Relaxed surfaces of NbAlPd6 (P4/mmm)

Miller indices refer to the conventional cell with roughly a = 3.9 Å, c = 7.8 Å. A slab's termination, or an adsorbate's site, needn't be the most stable one. Unless it was free, the lattice is the bulk crystal's, which may come from another functional.

A (001) slab (2 Al, 2 Nb and 12 Pd atoms), relaxed in RPBE with the first 8 atoms held:
16
Lattice="4.0124 0 0 0 4.0124 0 0 0 28.398" pbc="T T F"
Pd 0 0 5.975
Al 2.006 2.006 6.401
Pd 2.006 0 8.069
Pd 0 2.006 8.069
Nb 0 0 10.035
Pd 2.006 2.006 10.035
Pd 2.006 0 11.968
Pd 0 2.006 11.968
Pd 0 0 13.921
Al 2.006 2.006 13.92
Pd 2.006 0 15.853
Pd 0 2.006 15.853
Nb 0 0 17.825
Pd 2.006 2.006 17.776
Pd 2.006 0 19.664
Pd 0 2.006 19.664

A (001) slab with H added as an adsorbate (8 Al, 1 H, 8 Nb and 48 Pd atoms), relaxed in RPBE with the first 32 atoms held:
65
Lattice="8.0248 0 0 0 8.0248 0 0 0 28.398" pbc="T T F"
Pd 0 0 5.975
Pd 4.012 0 5.975
Pd 0 4.012 5.975
Pd 4.012 4.012 5.975
Al 2.006 2.006 6.401
Al 6.019 2.006 6.401
Al 2.006 6.019 6.401
Al 6.019 6.019 6.401
Pd 2.006 0 8.069
Pd 6.019 0 8.069
Pd 0 2.006 8.069
Pd 4.012 2.006 8.069
Pd 2.006 4.012 8.069
Pd 6.019 4.012 8.069
Pd 0 6.019 8.069
Pd 4.012 6.019 8.069
Nb 0 0 10.035
Nb 4.012 0 10.035
Pd 2.006 2.006 10.035
Pd 6.019 2.006 10.035
Nb 0 4.012 10.035
Nb 4.012 4.012 10.035
Pd 2.006 6.019 10.035
Pd 6.019 6.019 10.035
Pd 2.006 0 11.968
Pd 6.019 0 11.968
Pd 0 2.006 11.968
Pd 4.012 2.006 11.968
Pd 2.006 4.012 11.968
Pd 6.019 4.012 11.968
Pd 0 6.019 11.968
Pd 4.012 6.019 11.968
Pd 4.015 0.002 13.921
Pd 8.023 0.002 13.921
Al 2.006 2.006 13.932
Al 6.019 2.006 13.933
Pd 4.015 4.01 13.921
Pd 8.023 4.01 13.921
Al 2.006 6.019 13.928
Al 6.019 6.019 13.932
Pd 2.006 0.003 15.872
Pd 0.002 2.006 15.879
Pd 4.011 2.006 15.879
Pd 2.006 4.01 15.872
Pd 6.019 4.014 15.879
Pd 4.015 6.019 15.872
Pd 8.022 6.019 15.872
Pd 6.019 8.023 15.879
Pd 2.006 2.006 17.824
Pd 6.019 2.006 17.78
Nb 0.018 4.031 17.825
Nb 3.994 4.031 17.825
Pd 2.006 6.019 17.807
Pd 6.019 6.019 17.824
Nb 0.018 8.006 17.825
Nb 3.994 8.006 17.825
Pd 6.019 0.007 19.701
Pd 4.02 2.006 19.701
Pd 8.017 2.006 19.701
Pd 2.006 4.014 19.691
Pd 6.019 4.005 19.701
Pd 0.002 6.019 19.691
Pd 4.011 6.019 19.691
Pd 2.006 8.023 19.691
H 6.019 2.006 20.099

A (001) slab with H added as an adsorbate (8 Al, 1 H, 8 Nb and 48 Pd atoms), relaxed in RPBE with the first 32 atoms held:
65
Lattice="8.0248 0 0 0 8.0248 0 0 0 28.398" pbc="T T F"
Pd 2.006 0 6.199
Pd 6.019 0 6.199
Pd 0 2.006 6.199
Pd 4.012 2.006 6.199
Pd 2.006 4.012 6.199
Pd 6.019 4.012 6.199
Pd 0 6.019 6.199
Pd 4.012 6.019 6.199
Nb 0 0 8.039
Nb 4.012 0 8.039
Nb 0 4.012 8.039
Nb 4.012 4.012 8.039
Pd 2.006 2.006 8.085
Pd 6.019 2.006 8.085
Pd 2.006 6.019 8.085
Pd 6.019 6.019 8.085
Pd 2.006 0 10.007
Pd 6.019 0 10.007
Pd 0 2.006 10.007
Pd 4.012 2.006 10.007
Pd 2.006 4.012 10.007
Pd 6.019 4.012 10.007
Pd 0 6.019 10.007
Pd 4.012 6.019 10.007
Pd 0 0 11.968
Pd 4.012 0 11.968
Al 2.006 2.006 11.968
Al 6.019 2.006 11.968
Pd 0 4.012 11.968
Pd 4.012 4.012 11.968
Al 2.006 6.019 11.968
Al 6.019 6.019 11.968
Pd 2.006 0.003 13.937
Pd 6.022 0.007 13.901
Pd 0.003 2.006 13.937
Pd 4.007 2.006 13.898
Pd 2.006 4.007 13.898
Pd 6.02 4.012 13.93
Pd 0.007 6.022 13.901
Pd 4.012 6.02 13.93
Pd 2.044 2.044 15.849
Pd 5.977 1.979 15.836
Pd 1.979 5.977 15.836
Pd 6.06 6.06 15.827
Nb 4.032 0.018 15.862
Nb 0.018 4.032 15.862
Nb 3.999 3.999 15.858
Nb 8.019 8.019 15.881
Pd 6.021 4.025 17.717
Pd 4.025 6.021 17.717
Pd 2.032 0.005 17.757
Pd 0.005 2.032 17.757
Pd 6.052 0.015 17.882
Pd 4.018 1.998 17.918
Pd 1.998 4.018 17.918
Pd 0.015 6.052 17.882
Al 1.975 1.975 19.477
Al 6.059 2.069 19.481
Al 6.004 6.004 19.483
Al 2.069 6.059 19.481
Pd 7.731 4.035 19.946
Pd 4.186 4.186 19.92
Pd 4.035 7.731 19.946
Pd 0.176 0.176 20.01
H 1.243 1.243 20.928

A (001) slab with H added as an adsorbate (8 Al, 1 H, 8 Nb and 48 Pd atoms), relaxed in RPBE with the first 32 atoms held:
65
Lattice="8.0248 0 0 0 8.0248 0 0 0 28.398" pbc="T T F"
Pd 2.006 0 6.199
Pd 6.019 0 6.199
Pd 0 2.006 6.199
Pd 4.012 2.006 6.199
Pd 2.006 4.012 6.199
Pd 6.019 4.012 6.199
Pd 0 6.019 6.199
Pd 4.012 6.019 6.199
Nb 0 0 8.039
Nb 4.012 0 8.039
Nb 0 4.012 8.039
Nb 4.012 4.012 8.039
Pd 2.006 2.006 8.085
Pd 6.019 2.006 8.085
Pd 2.006 6.019 8.085
Pd 6.019 6.019 8.085
Pd 2.006 0 10.007
Pd 6.019 0 10.007
Pd 0 2.006 10.007
Pd 4.012 2.006 10.007
Pd 2.006 4.012 10.007
Pd 6.019 4.012 10.007
Pd 0 6.019 10.007
Pd 4.012 6.019 10.007
Pd 0 0 11.968
Pd 4.012 0 11.968
Al 2.006 2.006 11.968
Al 6.019 2.006 11.968
Pd 0 4.012 11.968
Pd 4.012 4.012 11.968
Al 2.006 6.019 11.968
Al 6.019 6.019 11.968
Pd 0 2.006 13.947
Pd 4.012 2.006 13.882
Pd 2.004 4.015 13.918
Pd 6.021 4.015 13.918
Pd 0 6.018 13.897
Pd 4.012 6.018 13.943
Pd 2.004 8.021 13.918
Pd 6.021 8.021 13.918
Nb 4.012 0.018 15.849
Pd 2.067 2.005 15.832
Pd 5.957 2.005 15.832
Nb 4.012 3.994 15.848
Pd 1.948 6.018 15.849
Pd 6.077 6.018 15.849
Nb 0 4.042 15.881
Nb 0 7.995 15.881
Pd 0 2.006 17.667
Pd 4.012 6.018 17.706
Pd 1.987 0.004 17.833
Pd 6.038 0.004 17.833
Pd 1.987 4.008 17.832
Pd 6.038 4.008 17.832
Pd 4.012 2.006 17.88
Pd 0 6.018 18.032
Al 2.028 2.006 19.489
Al 5.997 2.006 19.489
Al 2.121 6.018 19.465
Al 5.904 6.018 19.465
Pd 4.012 4.172 19.918
Pd 4.012 7.865 19.918
Pd 0 0.496 20.072
Pd 0 3.519 20.07
H 0 2.007 20.985

A (001) slab (8 Al, 8 Nb and 48 Pd atoms), relaxed in RPBE with the first 32 atoms held:
64
Lattice="8.0248 0 0 0 8.0248 0 0 0 28.398" pbc="T T F"
Pd 2.006 0 6.199
Pd 6.019 0 6.199
Pd 0 2.006 6.199
Pd 4.012 2.006 6.199
Pd 2.006 4.012 6.199
Pd 6.019 4.012 6.199
Pd 0 6.019 6.199
Pd 4.012 6.019 6.199
Nb 0 0 8.039
Nb 4.012 0 8.039
Nb 0 4.012 8.039
Nb 4.012 4.012 8.039
Pd 2.006 2.006 8.085
Pd 6.019 2.006 8.085
Pd 2.006 6.019 8.085
Pd 6.019 6.019 8.085
Pd 2.006 0 10.007
Pd 6.019 0 10.007
Pd 0 2.006 10.007
Pd 4.012 2.006 10.007
Pd 2.006 4.012 10.007
Pd 6.019 4.012 10.007
Pd 0 6.019 10.007
Pd 4.012 6.019 10.007
Pd 0 0 11.968
Pd 4.012 0 11.968
Al 2.006 2.006 11.968
Al 6.019 2.006 11.968
Pd 0 4.012 11.968
Pd 4.012 4.012 11.968
Al 2.006 6.019 11.968
Al 6.019 6.019 11.968
Pd 0 2.007 13.949
Pd 4.012 2.006 13.894
Pd 2.006 4.014 13.922
Pd 6.019 4.014 13.922
Pd 0 6.019 13.898
Pd 4.012 6.019 13.943
Pd 2.006 8.024 13.922
Pd 6.019 8.024 13.922
Nb 4.012 0.021 15.857
Pd 2.061 2.006 15.85
Pd 5.964 2.006 15.85
Nb 0 4.036 15.865
Nb 4.012 3.991 15.858
Pd 1.956 6.019 15.85
Pd 6.069 6.019 15.85
Nb 0 8.004 15.865
Pd 0 2.007 17.709
Pd 4.012 6.019 17.714
Pd 2.01 0 17.824
Pd 6.015 0 17.824
Pd 2.01 4.013 17.824
Pd 6.015 4.013 17.824
Pd 4.012 2.007 17.942
Pd 0 6.019 17.939
Al 1.932 2.007 19.486
Al 6.093 2.007 19.486
Al 2.081 6.019 19.479
Al 5.944 6.019 19.479
Pd 0 0.239 19.929
Pd 0 3.775 19.929
Pd 4.012 4.235 19.936
Pd 4.012 7.803 19.936

A (001) slab with S added as an adsorbate (8 Al, 8 Nb, 48 Pd and 1 S atoms), relaxed in RPBE with the first 32 atoms held:
65
Lattice="8.0248 0 0 0 8.0248 0 0 0 28.398" pbc="T T F"
Pd 0 0 5.975
Pd 4.012 0 5.975
Pd 0 4.012 5.975
Pd 4.012 4.012 5.975
Al 2.006 2.006 6.401
Al 6.019 2.006 6.401
Al 2.006 6.019 6.401
Al 6.019 6.019 6.401
Pd 2.006 0 8.069
Pd 6.019 0 8.069
Pd 0 2.006 8.069
Pd 4.012 2.006 8.069
Pd 2.006 4.012 8.069
Pd 6.019 4.012 8.069
Pd 0 6.019 8.069
Pd 4.012 6.019 8.069
Nb 0 0 10.035
Nb 4.012 0 10.035
Pd 2.006 2.006 10.035
Pd 6.019 2.006 10.035
Nb 0 4.012 10.035
Nb 4.012 4.012 10.035
Pd 2.006 6.019 10.035
Pd 6.019 6.019 10.035
Pd 2.006 0 11.968
Pd 6.019 0 11.968
Pd 0 2.006 11.968
Pd 4.012 2.006 11.968
Pd 2.006 4.012 11.968
Pd 6.019 4.012 11.968
Pd 0 6.019 11.968
Pd 4.012 6.019 11.968
Al 2.006 2.006 13.927
Al 6.019 2.006 13.921
Pd 0.001 4.014 13.916
Pd 4.011 4.014 13.916
Al 2.006 6.019 13.925
Al 6.019 6.019 13.927
Pd 0.001 8.024 13.916
Pd 4.011 8.024 13.916
Pd 0.006 2.006 15.847
Pd 4.007 2.006 15.847
Pd 6.019 4.018 15.847
Pd 6.019 8.019 15.847
Pd 2.006 0.003 15.852
Pd 2.006 4.01 15.852
Pd 4.015 6.019 15.852
Pd 8.022 6.019 15.852
Pd 6.019 2.006 17.701
Pd 2.006 2.006 17.797
Nb 0.015 4.027 17.835
Nb 3.998 4.027 17.835
Pd 2.006 6.019 17.774
Pd 6.019 6.019 17.797
Nb 0.015 8.01 17.835
Nb 3.998 8.01 17.835
Pd 6.019 0.007 19.709
Pd 4.02 2.006 19.709
Pd 8.018 2.006 19.709
Pd 2.006 4.019 19.67
Pd 6.019 4.005 19.709
Pd 0.007 6.019 19.67
Pd 4.006 6.019 19.67
Pd 2.006 8.018 19.67
S 6.019 2.006 21.091

A (001) slab with S added as an adsorbate (8 Al, 8 Nb, 48 Pd and 1 S atoms), relaxed in RPBE with the first 32 atoms held:
65
Lattice="8.0248 0 0 0 8.0248 0 0 0 28.398" pbc="T T F"
Pd 2.006 0 6.199
Pd 6.019 0 6.199
Pd 0 2.006 6.199
Pd 4.012 2.006 6.199
Pd 2.006 4.012 6.199
Pd 6.019 4.012 6.199
Pd 0 6.019 6.199
Pd 4.012 6.019 6.199
Nb 0 0 8.039
Nb 4.012 0 8.039
Nb 0 4.012 8.039
Nb 4.012 4.012 8.039
Pd 2.006 2.006 8.085
Pd 6.019 2.006 8.085
Pd 2.006 6.019 8.085
Pd 6.019 6.019 8.085
Pd 2.006 0 10.007
Pd 6.019 0 10.007
Pd 0 2.006 10.007
Pd 4.012 2.006 10.007
Pd 2.006 4.012 10.007
Pd 6.019 4.012 10.007
Pd 0 6.019 10.007
Pd 4.012 6.019 10.007
Pd 0 0 11.968
Pd 4.012 0 11.968
Al 2.006 2.006 11.968
Al 6.019 2.006 11.968
Pd 0 4.012 11.968
Pd 4.012 4.012 11.968
Al 2.006 6.019 11.968
Al 6.019 6.019 11.968
Pd 2.006 0 13.914
Pd 6.019 0 13.938
Pd 0.002 2.005 13.924
Pd 4.01 2.005 13.924
Pd 2.006 4.012 13.936
Pd 6.019 4.012 13.9
Pd 0.002 6.02 13.924
Pd 4.01 6.02 13.924
Pd 6.019 2.045 15.846
Pd 6.019 5.979 15.846
Nb 0.017 0 15.873
Nb 3.996 0 15.873
Pd 2.006 1.986 15.853
Nb 4.03 4.012 15.852
Nb 8.007 4.012 15.852
Pd 2.006 6.039 15.853
Pd 6.019 0 17.72
Pd 2.006 4.012 17.743
Pd 0.002 1.991 17.842
Pd 4.011 1.991 17.842
Pd 0.002 6.034 17.842
Pd 4.011 6.034 17.842
Pd 2.006 0 17.888
Pd 6.019 4.012 17.888
Al 6.019 2.018 19.504
Al 2.006 2.132 19.521
Al 2.006 5.893 19.521
Al 6.019 6.007 19.504
Pd 0.139 4.012 19.925
Pd 3.873 4.012 19.925
Pd 4.497 0 20.106
Pd 7.54 0 20.106
S 2.006 0 20.713
